Relaxed point defects in ScNiP (Pnma)

Each is one defect in a periodic cell, named by the atoms that it adds and removes. Nearby atoms may have rearranged, and its site needn't be the most stable one. Unless it was free, the lattice is the bulk crystal's, which may come from another functional.

One Ni vacancy (Ni15P16Sc16), relaxed in r2SCAN:
47
Lattice="-6.3266 0 7.0335 -6.3266 0 -7.0335 6.3266 -7.4602 0" pbc="T T T"
P -1.677 -4.651 -6.209
Sc 0.136 -6.528 -5.656
Sc -3.03 -2.796 -4.836
P -4.853 -0.928 -4.366
Ni -0.911 -4.641 -3.957
Ni -7.238 -0.954 -3.957
Ni -5.432 -2.766 -3.081
P -1.477 -6.528 -2.746
P -7.799 -2.801 -2.694
P -1.473 -2.794 -2.694
Sc -3.29 -4.66 -2.216
Sc -9.617 -0.935 -2.216
Sc -3.275 -0.931 -2.198
Sc -0.094 -4.719 -1.353
Sc -6.421 -0.876 -1.353
Sc -6.446 -4.665 -1.307
P -4.642 -6.528 -0.811
P -4.638 -2.787 -0.835
P 1.745 -6.528 -0.744
Ni -2.28 -6.528 -0.44
Ni 4.105 -6.528 -0.418
Ni -8.586 -2.793 -0.447
Ni -2.26 -2.802 -0.447
Ni -4.032 -4.652 0.402
Ni 2.291 -4.64 0.445
Ni -4.036 -0.956 0.445
Ni -10.359 -0.944 0.402
P -1.677 -4.664 0.798
P -8.003 -0.931 0.798
P -1.677 -0.944 0.824
Sc 0.122 -6.528 1.318
Sc -6.19 -2.791 1.298
Sc 0.136 -2.804 1.298
Sc -3.056 -6.528 2.184
Sc 3.279 -6.528 2.183
Sc -3.03 -2.799 2.198
P -4.853 -4.667 2.667
P 1.473 -4.654 2.701
P -4.854 -0.942 2.701
Ni -0.887 -4.662 3.08
Ni -7.213 -0.933 3.08
Ni 0.882 -6.528 3.944
Ni -5.432 -2.829 3.952
P -1.484 -6.528 4.326
Sc -3.275 -4.664 4.835
Sc -6.446 -0.93 5.727
P -4.638 -2.808 6.199
